Relaxed point defects in ZrSnO3 (P21/c)

Each is one defect in a periodic cell, named by the atoms that it adds and removes. Nearby atoms may have rearranged, and its site needn't be the most stable one. Unless it was free, the lattice is the bulk crystal's, which may come from another functional.

N in place of one O atom (NO95Sn32Zr32, charge +1), loosely relaxed in r2SCAN+rVV10:
160
Lattice="-0.8583 0 10.6004 -0.4291 -10.5135 5.3002 19.9646 0 -0.0073" pbc="T T T"
O 2.219 -1.035 0.556
O 16.969 -0.865 1.043
Sn 11.049 -2.576 1.431
Zr 1.025 -2.444 1.427
Zr 15.86 -2.432 1.846
O 17.614 -3.497 1.968
O 4.753 -1.327 2.224
O 5.118 -3.987 2.326
O 19.496 -1.27 2.521
O 0.023 -4.004 2.736
O 9.842 -3.943 2.653
O 9.685 -1.313 2.666
O 14.418 -1.276 2.986
O 14.816 -3.945 3.126
O 1.895 -1.79 3.287
Zr 3.648 -2.846 3.461
O 16.772 -7.013 3.703
Sn 5.982 -5.399 3.667
O 16.777 -1.757 3.7
Sn 5.904 -0.127 3.718
Zr 18.504 -2.856 3.834
Sn 8.496 -2.677 3.89
Zr 0.73 -0.229 3.981
Zr 0.797 -5.484 4.084
Sn 10.835 -5.307 4.065
Sn 10.829 -0.046 4.097
Sn 13.345 -8.011 4.27
O 2.539 -4.393 4.275
Sn 13.361 -2.757 4.277
Zr 15.647 -5.453 4.499
Zr 15.654 -0.192 4.497
O 17.401 -4.382 4.626
O 4.533 -6.589 4.814
O 4.467 -1.333 4.877
O 4.907 -9.188 5.03
O 4.914 -3.928 4.968
O 19.279 -6.584 5.187
O 19.301 -1.354 5.171
O 9.631 -9.199 5.327
O 9.462 -6.567 5.287
O 9.658 -3.935 5.304
O 9.443 -1.31 5.311
O -0.212 -9.144 5.383
O -0.165 -3.898 5.386
O 14.186 -6.593 5.628
O 14.204 -1.339 5.633
O 14.574 -9.188 5.771
O 14.601 -3.928 5.776
O 1.76 -0.803 5.778
O 1.763 -6.242 5.933
Zr 3.451 -5.062 6.091
Zr 3.47 -10.359 6.164
Sn 5.801 -7.766 6.328
Sn 5.81 -2.559 6.327
O 16.551 -6.107 6.358
O 16.57 -0.86 6.354
Zr 18.258 -10.28 6.467
Sn 8.294 -5.197 6.528
Zr 18.296 -5.025 6.488
Sn 8.282 -10.46 6.561
Sn 10.617 -7.83 6.729
Sn 10.627 -2.567 6.725
Zr 0.613 -2.378 6.699
Zr 0.533 -7.656 6.782
Sn 13.132 -10.378 6.934
Sn 13.137 -5.108 6.927
O 2.341 -3.488 6.887
Zr 15.414 -7.677 7.141
Zr 15.437 -2.422 7.145
N 2.097 -9.069 7.214
O 17.146 -8.742 7.264
O 17.195 -3.482 7.271
O 4.314 -6.569 7.446
O 4.397 -1.336 7.529
O 4.688 -3.979 7.626
O 4.711 -9.19 7.651
O 19.114 -1.275 7.83
O 9.244 -6.567 7.94
O 19.064 -6.512 7.857
O -0.497 -9.232 8.033
O 9.432 -9.193 7.978
O -0.363 -3.946 8.026
O 9.441 -3.938 7.957
O 9.26 -1.314 7.964
O 13.972 -6.522 8.285
O 13.982 -1.276 8.281
O 14.381 -9.197 8.427
O 14.388 -3.935 8.426
O 1.624 -1.567 8.453
O 2.102 -9.651 8.592
O 1.514 -6.947 8.613
Zr 3.307 -7.929 8.737
Zr 3.252 -2.817 8.766
O 16.319 -7.012 9.008
Sn 5.611 -5.313 9.001
O 16.343 -1.753 9.001
Zr 18.081 -2.827 9.132
Sn 5.606 -0.116 9.086
Zr 18.05 -8.079 9.152
Sn 8.058 -7.933 9.183
Sn 8.081 -2.681 9.187
Zr 0.364 -5.442 9.402
Sn 10.41 -5.312 9.37
Zr 0.387 -0.2 9.411
Sn 10.403 -0.047 9.392
Sn 12.925 -8.011 9.577
O 2.099 -4.315 9.573
Sn 12.919 -2.756 9.573
Zr 15.215 -5.437 9.798
Zr 15.202 -0.191 9.792
O 16.983 -9.642 9.929
O 16.981 -4.387 9.915
O 4.157 -6.517 10.113
O 4.116 -1.33 10.144
O 4.181 -9.176 10.316
O 4.498 -3.899 10.28
O 18.866 -6.611 10.501
O 18.875 -1.339 10.479
O 9.191 -9.2 10.625
O 9.031 -6.572 10.589
O 9.22 -3.946 10.609
O 9.021 -1.313 10.614
O -0.563 -9.173 10.656
O -0.612 -3.907 10.685
O 13.767 -6.6 10.936
O 13.753 -1.345 10.933
O 14.173 -9.19 11.075
O 14.164 -3.932 11.075
O 1.32 -6.171 11.223
Zr 3.034 -5.057 11.404
Zr 3.079 -10.452 11.583
Sn 5.263 -7.798 11.636
O 16.123 -6.118 11.655
Sn 5.352 -2.513 11.654
Zr 17.881 -10.295 11.789
Sn 7.856 -5.211 11.827
Zr 17.864 -5.056 11.793
Sn 7.841 -10.465 11.857
Sn 10.186 -7.837 12.024
Zr 0.187 -7.691 12.034
Sn 12.711 -10.373 12.224
O 1.91 -8.834 12.209
Sn 12.71 -5.123 12.23
O 1.893 -3.557 12.236
Zr 15.007 -7.689 12.446
O 16.77 -8.748 12.564
O 3.867 -6.59 12.757
O 4.268 -9.268 13.019
O 18.658 -6.549 13.139
O 8.815 -6.574 13.238
O -0.81 -9.24 13.333
O 9.001 -9.199 13.275
O 13.557 -6.535 13.584
O 13.949 -9.197 13.723
O 1.094 -6.981 13.863
Zr 2.809 -8.076 14.085
Zr 17.656 -8.09 14.435
Sn 7.638 -7.937 14.486
O 1.629 -9.5 15.038
O 16.521 -9.635 15.21

N in place of one O atom (NO191Sn64Zr64, charge -1), loosely relaxed in r2SCAN+rVV10:
320
Lattice="0.8583 10.5135 -10.6004 0.8583 -10.5135 -10.6004 -19.9646 0 0.0073" pbc="T T T"
Zr -14.365 0.194 -20.406
O -1.268 -0.854 -20.126
Zr 0.481 0.211 -19.997
Sn -9.517 0.097 -19.948
Sn -4.68 0.134 -19.563
O -0.628 1.768 -19.223
O -13.535 -1.308 -19.032
O -13.131 1.281 -18.89
O -8.613 -1.402 -18.577
O 1.249 -1.271 -18.641
O -18.214 1.275 -18.456
N -8.411 1.313 -18.543
O -3.834 -1.279 -18.207
O -3.429 1.309 -18.065
O -16.337 -1.765 -17.874
Zr -14.583 -2.822 -17.756
Zr -14.581 2.436 -17.753
O -1.482 -1.769 -17.476
Sn -12.285 -0.128 -17.533
O -1.483 3.486 -17.477
Zr 0.266 -2.836 -17.347
Sn -9.773 -2.707 -17.324
Zr 0.266 2.42 -17.347
Sn -9.723 2.533 -17.335
Sn -7.449 -0.028 -17.176
Zr -17.445 -0.208 -17.099
O -15.696 0.859 -16.97
Sn -4.9 -2.757 -16.916
Sn -4.894 2.495 -16.917
Zr -2.597 -0.194 -16.691
O -0.84 -4.395 -16.574
O -0.843 0.863 -16.574
O -13.75 -1.319 -16.381
O -13.744 3.938 -16.38
O -13.346 -3.908 -16.239
O -13.345 1.349 -16.238
O 1.033 -1.353 -15.992
O 1.034 3.902 -15.991
O -8.592 -3.95 -15.889
O -8.848 -1.319 -15.918
O -8.743 3.94 -15.89
O -18.429 -3.899 -15.806
O -8.585 1.302 -15.804
O -18.429 1.356 -15.806
O -4.05 -1.35 -15.557
O -4.05 3.909 -15.558
O -3.637 -3.937 -15.412
O -3.644 1.32 -15.414
O -16.554 -0.86 -15.224
O -16.553 4.396 -15.224
Zr -14.802 -5.058 -15.104
Zr -14.799 0.198 -15.104
Zr -14.798 5.452 -15.104
Sn -12.505 -2.493 -14.88
Sn -12.493 2.762 -14.882
O -1.695 -6.112 -14.826
O -1.698 -0.855 -14.827
O -1.698 4.401 -14.826
Sn -9.973 -5.191 -14.659
Zr 0.053 -5.046 -14.697
Sn -9.972 0.067 -14.661
Zr 0.051 0.211 -14.698
Sn -9.954 5.299 -14.681
Zr 0.051 5.467 -14.697
Sn -7.649 -2.55 -14.503
Zr -17.662 -2.416 -14.45
Sn -7.626 2.68 -14.453
Zr -17.662 2.839 -14.45
Sn -5.103 -5.12 -14.263
O -15.915 -3.483 -14.32
Sn -5.113 0.129 -14.267
O -15.914 1.773 -14.32
Sn -5.104 5.389 -14.264
Zr -2.809 -2.433 -14.043
Zr -2.811 2.823 -14.042
O -1.053 -3.488 -13.924
O -1.057 1.768 -13.924
O -1.055 7.026 -13.923
O -13.97 -6.562 -13.732
O -13.971 -1.307 -13.731
O -13.974 3.953 -13.728
O -13.564 -3.975 -13.59
O -13.565 1.279 -13.588
O -13.559 6.539 -13.59
O -9.008 -6.57 -13.258
O 0.82 -6.529 -13.34
O -9.008 -1.31 -13.256
O 0.818 -1.272 -13.342
O 0.819 3.985 -13.342
O -18.642 -3.983 -13.155
O -8.801 -3.939 -13.239
O -18.644 1.274 -13.156
O -8.816 1.319 -13.191
O -9.016 3.943 -13.243
O -18.644 6.531 -13.155
O -8.81 6.575 -13.238
O -4.259 -6.532 -12.907
O -4.261 -1.281 -12.906
O -4.263 3.977 -12.905
O -3.852 -3.947 -12.764
O -3.853 1.31 -12.762
O -3.853 6.565 -12.764
O -16.768 -7.023 -12.572
O -16.771 -1.766 -12.573
O -16.769 3.49 -12.573
Zr -15.013 -8.079 -12.454
Zr -15.017 -2.823 -12.454
Zr -15.015 2.435 -12.456
Zr -15.011 7.692 -12.454
O -1.909 -7.028 -12.175
Sn -12.72 -5.388 -12.232
O -1.909 -1.771 -12.177
Sn -12.723 -0.133 -12.231
O -1.911 3.486 -12.176
Sn -12.721 5.123 -12.233
O -1.911 8.744 -12.176
Zr -0.161 -8.094 -12.046
Sn -10.186 -7.948 -12.027
Zr -0.162 -2.838 -12.047
Sn -10.184 -2.688 -12.027
Zr -0.163 2.42 -12.047
Sn -10.186 2.572 -12.002
Zr -0.162 7.678 -12.047
Sn -10.175 7.849 -12.003
Zr -17.875 -5.466 -11.799
Sn -7.866 -5.33 -11.806
Zr -17.877 -0.208 -11.8
Sn -7.851 -0.057 -11.816
Zr -17.875 5.048 -11.8
Sn -7.849 5.206 -11.827
O -16.126 -4.4 -11.67
O -16.129 0.858 -11.67
O -16.128 6.115 -11.67
Sn -5.327 -8.013 -11.613
Sn -5.318 -2.763 -11.615
Sn -5.315 2.493 -11.613
Sn -5.318 7.753 -11.615
Zr -3.023 -5.451 -11.391
Zr -3.023 -0.196 -11.393
Zr -3.022 5.062 -11.391
O -1.27 -9.651 -11.273
O -1.268 -4.396 -11.273
O -1.269 0.861 -11.274
O -1.269 6.12 -11.273
O -14.181 -6.575 -11.081
O -14.188 -1.319 -11.082
O -14.181 3.935 -11.079
O -14.172 9.195 -11.082
O -13.773 -9.162 -10.941
O -13.775 -3.905 -10.94
O -13.777 1.35 -10.939
O -13.776 6.603 -10.942
O -9.003 -9.184 -10.673
O 0.606 -6.612 -10.69
O 0.604 -1.354 -10.691
O 0.604 3.903 -10.691
O 0.607 9.16 -10.69
O -9.276 -6.561 -10.605
O -9.02 -3.93 -10.589
O -9.248 -1.305 -10.61
O -9.02 1.316 -10.567
O -9.213 3.943 -10.598
O -9.03 6.57 -10.586
O -9.171 9.209 -10.614
O -18.856 -9.158 -10.504
O -18.857 -3.901 -10.505
O -18.858 1.357 -10.505
O -18.857 6.614 -10.505
O -4.478 -6.602 -10.256
O -4.479 -1.346 -10.256
O -4.475 3.909 -10.255
O -4.478 9.167 -10.256
O -4.074 -9.191 -10.115
O -4.067 -3.933 -10.116
O -4.066 1.321 -10.112
O -4.071 6.579 -10.115
O -16.981 -6.117 -9.921
O -16.985 -0.859 -9.922
O -16.984 4.397 -9.923
O -16.979 9.653 -9.923
Zr -15.227 -5.061 -9.803
Zr -15.232 0.198 -9.805
Zr -15.23 5.455 -9.805
Sn -12.928 -7.755 -9.578
Sn -12.938 -2.49 -9.58
Sn -12.937 2.764 -9.58
Sn -12.922 8.018 -9.581
O -2.125 -6.113 -9.526
O -2.125 -0.856 -9.526
O -2.124 4.403 -9.526
Sn -10.411 -5.175 -9.365
Zr -0.376 -5.047 -9.397
Sn -10.414 0.071 -9.366
Zr -0.377 0.21 -9.397
Sn -10.4 5.308 -9.365
Zr -0.376 5.469 -9.397
Sn -8.067 -2.55 -9.183
Sn -8.056 2.687 -9.166
Sn -8.072 7.939 -9.165
Sn -8.1 -7.856 -9.133
Zr -18.087 -7.676 -9.148
Zr -18.09 -2.418 -9.149
Zr -18.092 2.84 -9.15
Zr -18.089 8.097 -9.149
O -16.338 -8.742 -9.02
Sn -5.542 -5.126 -8.966
O -16.344 -3.486 -9.019
Sn -5.53 0.136 -8.964
O -16.345 1.773 -9.02
Sn -5.532 5.391 -8.962
O -16.342 7.031 -9.021
Zr -3.24 -7.688 -8.742
Zr -3.238 -2.434 -8.743
Zr -3.235 2.826 -8.741
Zr -3.239 8.082 -8.741
O -1.483 -3.49 -8.623
O -1.483 1.769 -8.624
O -1.485 7.026 -8.623
O -14.393 -6.563 -8.431
O -14.403 -1.304 -8.431
O -14.402 3.948 -8.432
O -13.992 -3.97 -8.291
O -13.993 1.282 -8.29
O -13.995 6.532 -8.288
O 0.392 -6.53 -8.04
O -9.449 -1.29 -7.962
O 0.39 -1.273 -8.041
O -9.451 3.921 -7.953
O 0.39 3.986 -8.041
O -9.468 -6.483 -7.942
O -19.072 -3.984 -7.855
O -9.232 -3.892 -7.941
O -19.072 1.274 -7.855
O -9.237 1.316 -7.94
O -19.072 6.532 -7.855
O -9.236 6.524 -7.935
O -4.692 -6.534 -7.606
O -4.689 -1.278 -7.607
O -4.69 3.976 -7.604
O -4.281 -3.946 -7.462
O -4.28 1.309 -7.464
O -4.282 6.564 -7.466
O -17.194 -7.023 -7.272
O -17.198 -1.767 -7.272
O -17.2 3.49 -7.272
Zr -15.444 -2.824 -7.153
Zr -15.447 2.434 -7.154
Sn -13.138 -5.385 -6.931
O -2.338 -1.772 -6.876
Sn -13.152 -0.132 -6.933
O -2.339 3.487 -6.876
Sn -13.153 5.122 -6.932
Zr -0.59 -2.838 -6.746
Sn -10.61 -2.676 -6.72
Zr -0.59 2.42 -6.746
Sn -10.629 2.561 -6.723
Zr -18.304 -5.467 -6.499
Sn -8.281 -5.304 -6.539
Zr -18.305 -0.21 -6.499
Sn -8.269 -0.053 -6.537
Zr -18.305 5.05 -6.499
Sn -8.284 5.182 -6.524
O -16.556 -4.401 -6.37
O -16.557 0.856 -6.37
O -16.557 6.116 -6.37
Sn -5.745 -2.76 -6.316
Sn -5.744 2.494 -6.314
Zr -3.453 -5.451 -6.092
Zr -3.449 -0.195 -6.092
Zr -3.453 5.064 -6.09
O -1.699 -4.396 -5.973
O -1.696 0.862 -5.973
O -14.611 -1.317 -5.783
O -14.618 3.937 -5.781
O -14.208 -3.903 -5.637
O -14.205 1.349 -5.641
O 0.176 -1.355 -5.39
O 0.176 3.903 -5.391
O -9.453 -3.936 -5.291
O -9.64 -1.309 -5.312
O -9.446 1.317 -5.312
O -9.68 3.94 -5.307
O -19.287 -3.902 -5.204
O -19.286 1.357 -5.204
O -4.903 -1.346 -4.957
O -4.907 3.91 -4.955
O -4.5 -3.935 -4.814
O -4.494 1.324 -4.816
O -17.413 -0.86 -4.622
O -17.413 4.398 -4.622
Zr -15.659 0.197 -4.503
Sn -13.366 -2.491 -4.279
Sn -13.366 2.764 -4.282
O -2.552 -0.855 -4.226
Sn -10.826 0.062 -4.082
Zr -0.804 0.211 -4.096
Sn -8.492 -2.569 -3.875
Sn -8.495 2.692 -3.891
Zr -18.518 -2.419 -3.848
Zr -18.519 2.84 -3.848
O -16.771 -3.486 -3.718
Sn -5.958 0.138 -3.664
O -16.772 1.772 -3.719
Zr -3.666 -2.431 -3.441
Zr -3.666 2.826 -3.44
O -1.912 1.768 -3.322
O -14.833 -1.308 -3.135
O -14.42 1.284 -2.992
O -9.873 -1.309 -2.668
O -0.037 -1.272 -2.74
O -9.665 1.316 -2.688
O -19.5 1.274 -2.554
O -5.12 -1.279 -2.306
O -4.711 1.308 -2.166
O -17.625 -1.768 -1.971
Sn -13.564 -0.127 -1.63
Sn -8.695 -0.047 -1.25
Zr -18.731 -0.209 -1.198
O -16.982 0.857 -1.07
Zr -3.883 -0.193 -0.791

N in place of one O atom (NO191Sn64Zr64, atomic moments summing to 0.8 μB), relaxed in r2SCAN+rVV10:
320
Lattice="0.8583 10.5135 -10.6004 0.8583 -10.5135 -10.6004 -19.9646 0 0.0073" pbc="T T T"
Zr -14.367 0.194 -20.406
O -1.269 -0.854 -20.126
Zr 0.482 0.211 -19.997
Sn -9.518 0.062 -19.947
Sn -4.682 0.13 -19.564
O -0.629 1.766 -19.222
O -13.522 -1.306 -19.03
O -13.131 1.28 -18.89
O -8.565 -1.383 -18.569
O 1.25 -1.272 -18.641
O -18.214 1.275 -18.456
N -8.445 1.314 -18.547
O -3.831 -1.276 -18.208
O -3.44 1.31 -18.065
O -16.334 -1.763 -17.875
Zr -14.582 -2.822 -17.757
Zr -14.582 2.436 -17.755
O -1.482 -1.77 -17.476
Sn -12.281 -0.124 -17.534
O -1.483 3.483 -17.476
Zr 0.267 -2.837 -17.347
Sn -9.747 -2.69 -17.33
Zr 0.268 2.42 -17.348
Sn -9.73 2.566 -17.338
Sn -7.457 -0.002 -17.168
Zr -17.445 -0.208 -17.101
O -15.695 0.858 -16.972
Sn -4.894 -2.753 -16.917
Sn -4.896 2.499 -16.918
Zr -2.594 -0.193 -16.692
O -0.841 -4.393 -16.573
O -0.843 0.864 -16.573
O -13.736 -1.314 -16.388
O -13.736 3.938 -16.383
O -13.346 -3.906 -16.24
O -13.344 1.349 -16.242
O 1.035 -1.353 -15.992
O 1.036 3.903 -15.992
O -8.594 -3.938 -15.895
O -8.804 -1.302 -15.927
O -8.738 3.939 -15.903
O -18.428 -3.9 -15.806
O -8.62 1.318 -15.828
O -18.428 1.356 -15.807
O -4.047 -1.348 -15.559
O -4.049 3.907 -15.56
O -3.647 -3.932 -15.417
O -3.652 1.323 -15.418
O -16.551 -0.862 -15.226
O -16.55 4.395 -15.225
Zr -14.801 -5.058 -15.105
Zr -14.799 0.197 -15.107
Zr -14.797 5.452 -15.106
Sn -12.502 -2.494 -14.881
Sn -12.493 2.758 -14.887
O -1.697 -6.11 -14.825
O -1.698 -0.853 -14.827
O -1.699 4.401 -14.827
Sn -9.963 -5.192 -14.658
Zr 0.054 -5.046 -14.697
Sn -9.976 0.056 -14.662
Zr 0.053 0.211 -14.698
Sn -9.95 5.295 -14.682
Zr 0.053 5.467 -14.697
Sn -7.625 -2.558 -14.496
Zr -17.661 -2.417 -14.451
Sn -7.628 2.67 -14.465
Zr -17.66 2.839 -14.451
Sn -5.101 -5.121 -14.263
O -15.912 -3.483 -14.321
Sn -5.111 0.129 -14.272
O -15.911 1.772 -14.323
Sn -5.102 5.389 -14.267
Zr -2.807 -2.431 -14.044
Zr -2.809 2.822 -14.043
O -1.054 -3.489 -13.924
O -1.056 1.767 -13.924
O -1.055 7.024 -13.923
O -13.966 -6.561 -13.73
O -13.966 -1.308 -13.734
O -13.959 3.948 -13.735
O -13.56 -3.975 -13.59
O -13.559 1.279 -13.592
O -13.558 6.537 -13.59
O 0.821 -6.529 -13.341
O -8.999 -1.315 -13.265
O 0.82 -1.272 -13.342
O -8.994 3.937 -13.253
O 0.82 3.984 -13.342
O -9.001 -6.569 -13.249
O -18.642 -3.983 -13.156
O -8.787 -3.941 -13.239
O -18.643 1.274 -13.157
O -8.819 1.313 -13.212
O -18.642 6.531 -13.156
O -8.814 6.573 -13.241
O -4.263 -6.535 -12.904
O -4.262 -1.28 -12.91
O -4.262 3.977 -12.908
O -3.853 -3.949 -12.764
O -3.859 1.305 -12.768
O -3.86 6.565 -12.765
O -16.765 -7.023 -12.572
O -16.768 -1.766 -12.574
O -16.766 3.491 -12.575
Zr -15.013 -8.08 -12.454
Zr -15.016 -2.824 -12.456
Zr -15.014 2.433 -12.459
Zr -15.011 7.691 -12.455
O -1.91 -7.028 -12.174
Sn -12.717 -5.387 -12.231
O -1.91 -1.773 -12.178
Sn -12.721 -0.134 -12.233
O -1.911 3.484 -12.177
Sn -12.72 5.123 -12.232
O -1.912 8.743 -12.175
Zr -0.161 -8.094 -12.046
Sn -10.188 -7.939 -12.027
Zr -0.161 -2.838 -12.047
Sn -10.175 -2.691 -12.029
Zr -0.161 2.419 -12.048
Sn -10.179 2.576 -12.003
Zr -0.161 7.677 -12.047
Sn -10.166 7.849 -12.004
Zr -17.875 -5.466 -11.799
Sn -7.843 -5.324 -11.811
Zr -17.876 -0.209 -11.8
Sn -7.846 -0.055 -11.822
Zr -17.875 5.048 -11.8
Sn -7.84 5.208 -11.827
O -16.123 -4.403 -11.67
O -16.126 0.857 -11.672
O -16.125 6.115 -11.671
Sn -5.328 -8.013 -11.61
Sn -5.316 -2.763 -11.617
Sn -5.312 2.493 -11.614
Sn -5.316 7.754 -11.614
Zr -3.022 -5.452 -11.39
Zr -3.021 -0.197 -11.395
Zr -3.02 5.061 -11.393
O -1.272 -9.65 -11.271
O -1.27 -4.394 -11.272
O -1.269 0.862 -11.274
O -1.269 6.12 -11.273
O -14.169 -6.581 -11.076
O -14.181 -1.321 -11.083
O -14.18 3.936 -11.083
O -14.165 9.193 -11.081
O -13.773 -9.162 -10.938
O -13.774 -3.908 -10.94
O -13.775 1.348 -10.942
O -13.773 6.605 -10.941
O -9.038 -9.202 -10.657
O 0.607 -6.612 -10.69
O 0.605 -1.355 -10.692
O 0.606 3.903 -10.692
O 0.607 9.16 -10.691
O -9.236 -6.581 -10.589
O -9.025 -3.947 -10.585
O -9.227 -1.313 -10.612
O -9.016 1.315 -10.577
O -9.205 3.945 -10.6
O -9.02 6.573 -10.585
O -9.167 9.206 -10.603
O -18.856 -9.158 -10.505
O -18.856 -3.902 -10.505
O -18.857 1.356 -10.506
O -18.856 6.614 -10.506
O -4.476 -6.606 -10.255
O -4.475 -1.349 -10.259
O -4.474 3.909 -10.257
O -4.479 9.168 -10.255
O -4.083 -9.194 -10.112
O -4.078 -3.939 -10.113
O -4.066 1.322 -10.116
O -4.072 6.58 -10.116
O -16.979 -6.119 -9.923
O -16.982 -0.861 -9.924
O -16.982 4.397 -9.924
O -16.978 9.652 -9.924
Zr -15.227 -5.062 -9.804
Zr -15.232 0.197 -9.806
Zr -15.229 5.455 -9.806
Sn -12.926 -7.759 -9.578
Sn -12.937 -2.493 -9.582
Sn -12.937 2.763 -9.582
Sn -12.919 8.015 -9.581
O -2.126 -6.113 -9.525
O -2.126 -0.857 -9.527
O -2.124 4.403 -9.527
Sn -10.393 -5.196 -9.358
Zr -0.376 -5.047 -9.396
Sn -10.399 0.063 -9.366
Zr -0.376 0.21 -9.397
Sn -10.395 5.304 -9.365
Zr -0.375 5.469 -9.397
Sn -8.06 -2.561 -9.182
Sn -8.049 2.683 -9.17
Zr -18.091 2.84 -9.15
Sn -8.043 7.926 -9.168
Sn -8.105 -7.882 -9.145
Zr -18.088 -7.676 -9.15
Zr -18.09 -2.418 -9.15
Zr -18.089 8.096 -9.15
O -16.337 -8.741 -9.021
Sn -5.539 -5.131 -8.965
O -16.341 -3.486 -9.021
Sn -5.526 0.135 -8.966
O -16.342 1.773 -9.021
Sn -5.53 5.388 -8.966
O -16.339 7.032 -9.021
Zr -3.238 -7.69 -8.741
Zr -3.236 -2.434 -8.742
Zr -3.233 2.826 -8.741
Zr -3.237 8.082 -8.741
O -1.484 -3.491 -8.622
O -1.482 1.768 -8.623
O -1.485 7.024 -8.622
O -14.379 -6.566 -8.434
O -14.397 -1.307 -8.432
O -14.396 3.95 -8.432
O -13.99 -3.975 -8.291
O -13.991 1.281 -8.291
O -13.991 6.535 -8.29
O 0.393 -6.531 -8.041
O -9.432 -1.301 -7.961
O 0.391 -1.273 -8.041
O -9.434 3.929 -7.952
O 0.391 3.985 -8.041
O -9.424 -6.503 -7.944
O -19.071 -3.984 -7.855
O -9.232 -3.909 -7.942
O -19.071 1.274 -7.856
O -9.231 1.316 -7.94
O -19.071 6.532 -7.855
O -9.231 6.538 -7.936
O -4.691 -6.537 -7.606
O -4.688 -1.279 -7.608
O -4.688 3.977 -7.605
O -4.29 -3.951 -7.466
O -4.282 1.308 -7.465
O -4.291 6.568 -7.464
O -17.192 -7.022 -7.274
O -17.196 -1.767 -7.273
O -17.197 3.491 -7.273
Zr -15.444 -2.825 -7.155
Zr -15.446 2.433 -7.155
Sn -13.132 -5.384 -6.931
O -2.339 -1.773 -6.876
Sn -13.152 -0.132 -6.931
O -2.338 3.487 -6.875
Sn -13.152 5.123 -6.932
Zr -0.59 -2.838 -6.747
Sn -10.608 -2.674 -6.72
Zr -0.589 2.42 -6.747
Sn -10.613 2.566 -6.721
Zr -18.304 -5.466 -6.499
Sn -8.256 -5.296 -6.535
Zr -18.304 -0.21 -6.499
Sn -8.262 -0.052 -6.534
Zr -18.304 5.049 -6.5
Sn -8.275 5.189 -6.524
O -16.553 -4.402 -6.371
O -16.555 0.856 -6.369
O -16.554 6.116 -6.371
Sn -5.744 -2.758 -6.315
Sn -5.74 2.494 -6.313
Zr -3.451 -5.452 -6.093
Zr -3.447 -0.195 -6.092
Zr -3.451 5.064 -6.09
O -1.699 -4.395 -5.973
O -1.696 0.862 -5.972
O -14.609 -1.321 -5.781
O -14.611 3.937 -5.782
O -14.203 -3.906 -5.639
O -14.204 1.349 -5.639
O 0.177 -1.355 -5.39
O 0.177 3.903 -5.391
O -9.447 -3.943 -5.294
O -9.633 -1.313 -5.31
O -9.444 1.315 -5.303
O -9.659 3.945 -5.303
O -19.286 -3.902 -5.205
O -19.284 1.356 -5.205
O -4.903 -1.346 -4.956
O -4.905 3.911 -4.954
O -4.502 -3.935 -4.814
O -4.495 1.323 -4.813
O -17.41 -0.861 -4.623
O -17.411 4.397 -4.623
Zr -15.658 0.197 -4.502
Sn -13.364 -2.492 -4.281
Sn -13.366 2.765 -4.282
O -2.553 -0.855 -4.226
Sn -10.821 0.055 -4.083
Zr -0.803 0.211 -4.096
Sn -8.483 -2.576 -3.878
Sn -8.49 2.687 -3.885
Zr -18.517 -2.419 -3.849
Zr -18.518 2.84 -3.849
O -16.767 -3.484 -3.72
Sn -5.957 0.137 -3.666
O -16.769 1.774 -3.719
Zr -3.665 -2.431 -3.441
Zr -3.665 2.826 -3.438
O -1.913 1.767 -3.321
O -14.82 -1.304 -3.129
O -14.417 1.283 -2.988
O -9.852 -1.307 -2.659
O -0.036 -1.273 -2.74
O -9.672 1.319 -2.671
O -19.5 1.274 -2.554
O -5.12 -1.278 -2.306
O -4.72 1.311 -2.161
O -17.622 -1.766 -1.972
Sn -13.566 -0.126 -1.627
Zr -18.732 -0.209 -1.199
Sn -8.698 -0.039 -1.241
O -16.981 0.855 -1.07
Zr -3.882 -0.193 -0.79
